Relaxed structures from a DFT study of these cases:
- atomic O on the Si-terminated CoSi2(111) surface; 2.0 O atoms/nm²
- subsurface interstitial O under the Si-terminated CoSi2(111) surface; 2.0 O atoms/nm²
- inward diffusion of O at the Si-terminated CoSi2(111) surface; 2.0 O atoms/nm²
- outward diffusion of O at the Si-terminated CoSi2(111) surface; 2.0 O atoms/nm²
- the transition state for diffusion of O into the Si-terminated CoSi2(111) surface; 2.0 O atoms/nm²

They can include metastable forms, forms that only their symmetry keeps from distorting, and reference structures, such as a clean host or a free molecule. Many lattices were held, and may come from another functional. Learned potentials proposed many of the starting structures, and made any amorphous part.

A slab (16 Co, 1 O and 32 Si atoms), relaxed in rev-vdW-DF2 with the first 12 atoms held:
49
Lattice="7.5604 0 0 -3.7802 6.5475 0 0 0 24.3" pbc="T T F"
Si 0 2.183 5.5
Si 3.78 2.183 5.5
Si -1.89 5.456 5.5
Si 1.89 5.456 5.5
Co 1.89 1.091 6.272
Co 5.67 1.091 6.272
Co 0 4.365 6.272
Co 3.78 4.365 6.272
Si 0 0 7.043
Si 3.78 0 7.043
Si -1.89 3.274 7.043
Si 1.89 3.274 7.043
Si 1.886 1.09 8.563
Si 5.67 1.091 8.566
Si -0.001 4.366 8.562
Si 3.779 4.369 8.563
Co 7.555 0.003 9.375
Co -1.889 3.275 9.36
Co 1.887 3.276 9.361
Co -0.001 6.546 9.36
Si 0 2.186 10.131
Si 3.778 2.184 10.101
Si -1.891 5.457 10.125
Si 1.887 5.454 10.131
Si 7.556 0.003 11.69
Si -1.885 3.279 11.67
Si 1.887 3.276 11.669
Si -0.002 6.542 11.669
Co 3.784 2.181 12.403
Co -1.881 5.451 12.437
Co -0.002 2.203 12.456
Co 1.871 5.449 12.456
Si 1.89 1.089 13.198
Si 5.676 1.088 13.208
Si 3.782 4.366 13.197
Si -0.016 4.374 13.297
Si 3.791 2.176 14.688
Si 0.008 2.205 14.758
Si -1.871 5.445 14.76
Si 1.875 5.438 14.757
Co 1.887 1.115 15.497
Co 5.685 1.083 15.51
Co 3.758 4.356 15.496
Co -0.038 4.387 15.695
Si 3.761 0.104 16.203
Si 5.57 3.238 16.201
Si -3.77 6.541 16.152
Si 2.008 3.206 16.375
O 0.879 3.862 17.343

A slab (16 Co, 1 O and 32 Si atoms), relaxed in rev-vdW-DF2 with the first 12 atoms held:
49
Lattice="7.5604 0 0 -3.7802 6.5475 0 0 0 24.3" pbc="T T F"
Si 0 2.183 5.5
Si 3.78 2.183 5.5
Si -1.89 5.456 5.5
Si 1.89 5.456 5.5
Co 1.89 1.091 6.272
Co 5.67 1.091 6.272
Co 0 4.365 6.272
Co 3.78 4.365 6.272
Si 0 0 7.043
Si 3.78 0 7.043
Si -1.89 3.274 7.043
Si 1.89 3.274 7.043
Si 1.888 1.097 8.565
Si 5.652 1.102 8.556
Si 0.012 4.358 8.562
Si 3.774 4.364 8.565
Co 7.525 0.021 9.349
Co -1.887 3.271 9.354
Co 1.9 3.268 9.395
Co 0.005 6.546 9.353
Si -1.91 5.468 10.059
Si -0.002 2.191 10.181
Si 3.808 2.167 10.174
Si 1.883 5.453 10.18
Si 7.483 0.046 11.67
Si 1.951 3.239 11.694
Si -1.869 3.257 11.657
Si 0.029 6.538 11.655
Co -2.022 5.535 12.274
Co 3.836 2.149 12.516
Co 0.021 2.211 12.528
Co 1.879 5.423 12.527
Si 1.907 1.109 13.294
Si 5.722 1.06 13.322
Si 3.777 4.341 13.293
Si 0.341 4.169 13.561
O -1.094 5.007 13.816
Si 3.899 2.113 14.83
Si 0.133 2.095 14.908
Si 2.034 5.382 14.909
Si -1.681 5.337 15.381
Co 2.037 1.003 15.639
Co 5.793 1.018 15.626
Co 3.934 4.281 15.636
Co 0.291 4.196 15.977
Si -3.672 6.484 16.322
Si -1.747 3.132 16.443
Si 0.194 6.493 16.447
Si 2.173 3.113 16.452

A slab (16 Co, 1 O and 32 Si atoms), relaxed in rev-vdW-DF2 with the first 12 atoms held:
49
Lattice="7.5604 0 0 -3.7802 6.5475 0 0 0 24.3" pbc="T T F"
Si 0 2.183 5.5
Si 3.78 2.183 5.5
Si -1.89 5.456 5.5
Si 1.89 5.456 5.5
Co 1.89 1.091 6.272
Co 5.67 1.091 6.272
Co 0 4.365 6.272
Co 3.78 4.365 6.272
Si 0 0 7.043
Si 3.78 0 7.043
Si -1.89 3.274 7.043
Si 1.89 3.274 7.043
Si 1.888 1.093 8.562
Si 5.669 1.092 8.563
Si -0.007 4.369 8.56
Si 3.778 4.366 8.562
Co 3.778 0.001 9.361
Co 1.877 3.281 9.361
Co 5.669 3.275 9.361
Co -3.776 6.545 9.376
Si 3.766 2.191 10.128
Si -0.003 2.186 10.16
Si -1.872 5.446 10.16
Si 1.885 5.457 10.16
Si -1.881 3.281 11.658
Si 1.867 3.287 11.681
Si -3.727 6.516 11.671
Si -0.003 6.536 11.659
Co 3.704 2.226 12.376
Co -0.015 2.183 12.491
Co -1.879 5.449 12.497
Co 1.88 5.469 12.491
Si 5.873 0.974 13.228
Si 1.861 1.096 13.307
Si 0.003 4.363 13.283
Si 3.759 4.388 13.308
O 4.597 1.717 14.044
Si 0.051 2.154 14.836
Si -1.881 5.45 14.811
Si 1.939 5.426 14.837
Si 3.774 2.186 15.465
Co 0.014 4.356 15.591
Co 5.783 1.027 15.727
Co 1.903 1.065 15.662
Co 3.808 4.367 15.663
Si 1.826 3.31 16.337
Si -1.811 3.323 16.377
Si -3.733 6.52 16.383
Si -0.003 6.453 16.376

A slab (16 Co, 1 O and 32 Si atoms), relaxed in rev-vdW-DF2 with the first 12 atoms held:
49
Lattice="7.5604 0 0 -3.7802 6.5475 0 0 0 24.3" pbc="T T F"
Si 0 2.183 5.5
Si 3.78 2.183 5.5
Si -1.89 5.456 5.5
Si 1.89 5.456 5.5
Co 1.89 1.091 6.272
Co 5.67 1.091 6.272
Co 0 4.365 6.272
Co 3.78 4.365 6.272
Si 0 0 7.043
Si 3.78 0 7.043
Si -1.89 3.274 7.043
Si 1.89 3.274 7.043
Si 1.859 1.058 8.559
Si 5.656 1.094 8.565
Si 0.015 4.35 8.552
Si 3.813 4.393 8.564
Co 1.952 3.256 9.297
Co 7.508 0.015 9.421
Co -1.853 3.285 9.419
Co -0.024 6.535 9.388
Si 0.058 2.213 10.102
Si 3.825 2.169 10.126
Si 1.821 5.414 10.131
Si -1.923 5.479 10.176
Si 2.012 3.196 11.541
Si 3.568 6.257 11.642
Si 3.648 0.006 11.688
Si -1.964 3.424 11.74
O 6.773 1.036 12.541
Co 3.802 2.205 12.462
Co 0.131 2.673 12.524
Co 1.556 5.144 12.51
Co -2.066 5.588 12.526
Si 1.864 1.213 13.266
Si 3.645 4.38 13.317
Si 5.307 0.865 13.38
Si -0.326 4.555 13.555
Si 3.618 2.304 14.828
Si -0.2 2.396 14.936
Si 1.669 5.495 14.907
Si -2.134 5.622 14.874
Co 5.49 1.19 15.582
Co 1.69 1.269 15.552
Co 3.574 4.465 15.608
Co -0.261 4.548 15.814
Si 7.368 0.131 16.276
Si 3.57 0.198 16.339
Si 5.436 3.349 16.36
Si 1.681 3.401 16.384

A slab (16 Co, 1 O and 32 Si atoms), relaxed in rev-vdW-DF2 with the first 12 atoms held:
49
Lattice="7.5604 0 0 -3.7802 6.5475 0 0 0 24.3" pbc="T T F"
Si 0 2.183 5.5
Si 3.78 2.183 5.5
Si -1.89 5.456 5.5
Si 1.89 5.456 5.5
Co 1.89 1.091 6.272
Co 5.67 1.091 6.272
Co 0 4.365 6.272
Co 3.78 4.365 6.272
Si 0 0 7.043
Si 3.78 0 7.043
Si -1.89 3.274 7.043
Si 1.89 3.274 7.043
Si 1.9 1.098 8.561
Si 5.687 1.101 8.558
Si 0.011 4.37 8.561
Si 3.789 4.37 8.56
Co -0.002 0.015 9.392
Co 3.797 0.009 9.352
Co -1.879 3.264 9.392
Co 1.898 3.278 9.36
Si 3.771 2.204 10.1
Si -1.919 5.44 10.117
Si 1.905 5.437 10.099
Si 0.032 2.201 10.156
Si -0.105 6.475 11.518
Si 0.166 0.062 11.712
Si 2.017 3.347 11.699
Si -1.753 3.386 11.712
O 4.884 0.64 12.452
Co 0.138 2.262 12.469
Co 3.864 2.34 12.474
Co -1.766 5.528 12.512
Co 2.066 5.452 12.472
Si 1.996 1.178 13.293
Si 0.129 4.412 13.295
Si 3.901 4.436 13.304
Si 6.039 1.302 13.481
Si -1.707 5.561 14.826
Si 0.254 2.329 14.891
Si 3.967 2.323 14.86
Si 2.105 5.548 14.86
Co 2.1 1.201 15.597
Co 5.876 1.21 15.629
Co 0.2 4.492 15.598
Co 3.983 4.482 15.624
Si 0.208 0.113 16.306
Si 3.974 0.112 16.298
Si -1.689 3.398 16.307
Si 2.093 3.39 16.326

A slab (16 Co, 1 O and 32 Si atoms), relaxed in rev-vdW-DF2 with the first 12 atoms held:
49
Lattice="7.5604 0 0 -3.7802 6.5475 0 0 0 24.3" pbc="T T F"
Si 0 2.183 5.5
Si 3.78 2.183 5.5
Si -1.89 5.456 5.5
Si 1.89 5.456 5.5
Co 1.89 1.091 6.272
Co 5.67 1.091 6.272
Co 0 4.365 6.272
Co 3.78 4.365 6.272
Si 0 0 7.043
Si 3.78 0 7.043
Si -1.89 3.274 7.043
Si 1.89 3.274 7.043
Si 5.686 1.113 8.545
Si -0.014 4.342 8.547
Si 3.845 4.327 8.535
Si 1.881 1.097 8.556
Co 3.726 0.033 9.316
Co 0.001 0.011 9.394
Co -1.885 3.268 9.426
Co 1.877 3.268 9.395
Si 2.065 5.355 9.949
Si -0.001 2.181 10.206
Si 3.741 2.219 10.216
Si -1.937 5.469 10.215
O 0.937 6.03 10.985
Si -0.002 0.014 11.739
Si 1.873 3.271 11.74
Si 5.616 3.303 11.744
Si 3.54 0.139 11.98
Co -0.064 2.217 12.525
Co 3.739 2.22 12.562
Co -1.939 5.47 12.561
Co 1.902 5.453 12.655
Si 5.628 1.141 13.416
Si 1.77 1.16 13.415
Si -0.061 4.376 13.412
Si 3.743 4.388 13.409
Si -0.071 2.224 14.897
Si 3.731 2.217 14.899
Si -1.942 5.482 14.898
Si 1.854 5.479 14.92
Co 1.829 1.127 15.682
Co 5.619 1.123 15.705
Co -0.051 4.394 15.701
Co 3.737 4.392 15.715
Si 3.719 0.035 16.389
Si 7.511 0.032 16.399
Si 1.839 3.301 16.398
Si 5.624 3.303 16.409

A slab (16 Co, 1 O and 32 Si atoms), relaxed in rev-vdW-DF2 with the first 12 atoms held:
49
Lattice="7.5604 0 0 -3.7802 6.5475 0 0 0 24.3" pbc="T T F"
Si 0 2.183 5.5
Si 3.78 2.183 5.5
Si -1.89 5.456 5.5
Si 1.89 5.456 5.5
Co 1.89 1.091 6.272
Co 5.67 1.091 6.272
Co 0 4.365 6.272
Co 3.78 4.365 6.272
Si 0 0 7.043
Si 3.78 0 7.043
Si -1.89 3.274 7.043
Si 1.89 3.274 7.043
Si 1.888 1.085 8.557
Si 5.664 1.094 8.564
Si -0.003 4.369 8.565
Si 3.781 4.366 8.558
Co 3.771 0 9.378
Co -1.895 3.283 9.381
Co 1.891 3.271 9.353
Co 3.782 6.543 9.353
Si -0.001 2.177 10.11
Si 3.777 2.183 10.144
Si 1.891 5.458 10.121
Si -1.898 5.463 10.17
Si 3.764 0.001 11.688
Si 7.547 0.005 11.657
Si -1.899 3.297 11.692
Si 1.9 3.262 11.659
Co 0.004 2.19 12.412
Co 1.887 5.433 12.42
Co 3.787 2.189 12.469
Co -1.922 5.483 12.52
Si 1.889 1.122 13.232
Si 5.683 1.079 13.197
Si 0.006 4.344 13.205
Si 3.77 4.363 13.257
Si -0.002 2.183 14.722
Si 1.88 5.422 14.693
Si 3.771 2.195 14.774
Si -1.839 5.412 14.777
Co 1.93 1.139 15.529
Co 5.702 1.066 15.498
Co -0.013 4.371 15.534
Co 3.78 4.32 15.602
Si 0.069 6.539 16.143
Si 5.71 3.2 16.173
Si 1.889 3.278 16.207
O -2.788 6.086 16.217
Si 3.136 6.245 16.754

A slab (16 Co, 1 O and 32 Si atoms), relaxed in rev-vdW-DF2 with the first 12 atoms held:
49
Lattice="7.5604 0 0 -3.7802 6.5475 0 0 0 24.3" pbc="T T F"
Si 0 2.183 5.5
Si 3.78 2.183 5.5
Si -1.89 5.456 5.5
Si 1.89 5.456 5.5
Co 1.89 1.091 6.272
Co 5.67 1.091 6.272
Co 0 4.365 6.272
Co 3.78 4.365 6.272
Si 0 0 7.043
Si 3.78 0 7.043
Si -1.89 3.274 7.043
Si 1.89 3.274 7.043
Si 1.9 1.085 8.561
Si 5.664 1.085 8.558
Si 0.002 4.373 8.558
Si 3.777 4.366 8.556
Co 1.899 3.277 9.364
Co 5.659 3.28 9.366
Co 0.009 6.542 9.383
Co 3.782 6.537 9.365
Si -0.001 2.184 10.042
Si 3.779 2.179 10.163
Si 1.903 5.448 10.15
Si -1.887 5.458 10.166
Si 1.901 3.283 11.669
Si 5.601 3.315 11.671
Si 0.07 6.507 11.677
Si 3.777 6.528 11.67
Co -0.086 2.229 12.306
Co 3.789 2.156 12.514
Co 1.934 5.427 12.507
Co -1.861 5.462 12.517
Si 1.901 1.085 12.909
Si 5.68 1.063 13.259
Si 3.82 4.343 13.3
Si 0.029 4.368 13.264
O 1.249 1.472 14.426
Si -0.199 2.297 14.71
Si 1.961 5.417 14.832
Si 3.881 2.122 14.871
Si -1.778 5.405 14.872
Co 5.77 1.043 15.616
Co 0.094 4.302 15.62
Co 3.85 4.335 15.601
Co 2.086 0.982 16.06
Si -1.853 3.253 16.347
Si 1.992 3.291 16.428
Si 0.187 6.445 16.432
Si 3.815 6.463 16.435

A slab (16 Co, 1 O and 32 Si atoms), relaxed in rev-vdW-DF2 with the first 12 atoms held:
49
Lattice="7.5604 0 0 -3.7802 6.5475 0 0 0 24.3" pbc="T T F"
Si 0 2.183 5.5
Si 3.78 2.183 5.5
Si -1.89 5.456 5.5
Si 1.89 5.456 5.5
Co 1.89 1.091 6.272
Co 5.67 1.091 6.272
Co 0 4.365 6.272
Co 3.78 4.365 6.272
Si 0 0 7.043
Si 3.78 0 7.043
Si -1.89 3.274 7.043
Si 1.89 3.274 7.043
Si 1.885 1.101 8.555
Si 5.669 1.089 8.556
Si 0.003 4.355 8.559
Si 3.785 4.362 8.567
Co 3.777 0.003 9.338
Co -0.005 0.023 9.375
Co -1.872 3.25 9.395
Co 1.89 3.271 9.37
Si 3.779 2.173 10.137
Si -1.89 5.457 10.08
Si 1.886 5.459 10.109
Si 0.023 2.187 10.219
Si -0.052 6.526 11.64
Si -0.007 0.044 11.688
Si -1.851 3.211 11.705
Si 1.907 3.273 11.668
Co -1.94 5.399 12.365
Co 1.862 5.491 12.406
Co 3.779 2.128 12.459
Co 0.095 2.206 12.633
Si 5.701 1.111 13.232
Si 3.717 4.317 13.152
Si -0.009 4.426 13.238
Si 1.93 1.005 13.291
Si -2.056 5.327 14.597
Si 1.883 5.552 14.667
Si 3.86 2.077 14.785
Si 0.011 2.449 14.919
Co 5.882 1.147 15.543
Co 3.681 4.259 15.47
Co -0.153 4.731 15.59
Co 2.206 0.635 15.651
O 1.276 2.228 16.131
Si 3.797 6.387 16.144
Si 5.632 3.323 16.189
Si 1.75 3.844 16.44
Si 4.175 0.134 16.506

A slab (16 Co, 1 O and 32 Si atoms), relaxed in rev-vdW-DF2 with the first 12 atoms held:
49
Lattice="7.5604 0 0 -3.7802 6.5475 0 0 0 24.3" pbc="T T F"
Si 0 2.183 5.5
Si 3.78 2.183 5.5
Si -1.89 5.456 5.5
Si 1.89 5.456 5.5
Co 1.89 1.091 6.272
Co 5.67 1.091 6.272
Co 0 4.365 6.272
Co 3.78 4.365 6.272
Si 0 0 7.043
Si 3.78 0 7.043
Si -1.89 3.274 7.043
Si 1.89 3.274 7.043
Si 1.9 1.095 8.558
Si 5.694 1.102 8.56
Si 0.008 4.37 8.558
Si 3.792 4.374 8.56
Co 3.799 0.008 9.344
Co 0.003 0.013 9.404
Co -1.877 3.264 9.405
Co 1.892 3.275 9.351
Si 3.762 2.205 10.075
Si -1.903 5.442 10.124
Si 1.899 5.434 10.082
Si 0.038 2.202 10.165
Si -0.086 6.516 11.514
Si 0.217 0.085 11.716
Si -1.707 3.412 11.727
Si 2.039 3.371 11.689
O 4.962 0.703 12.352
Co 3.892 2.363 12.443
Co 0.179 2.285 12.481
Co 2.106 5.483 12.454
Co -1.721 5.551 12.526
Si 2.041 1.203 13.301
Si 0.173 4.441 13.302
Si 3.935 4.45 13.29
Si 6.104 1.245 13.471
Si 3.988 2.328 14.833
Si -1.685 5.575 14.831
Si 2.117 5.552 14.843
Si 0.271 2.345 14.892
Co 2.121 1.215 15.604
Co 5.888 1.217 15.613
Co 0.22 4.502 15.611
Co 3.998 4.489 15.606
Si 0.224 0.121 16.294
Si 3.992 0.123 16.302
Si -1.676 3.404 16.296
Si 2.117 3.4 16.325
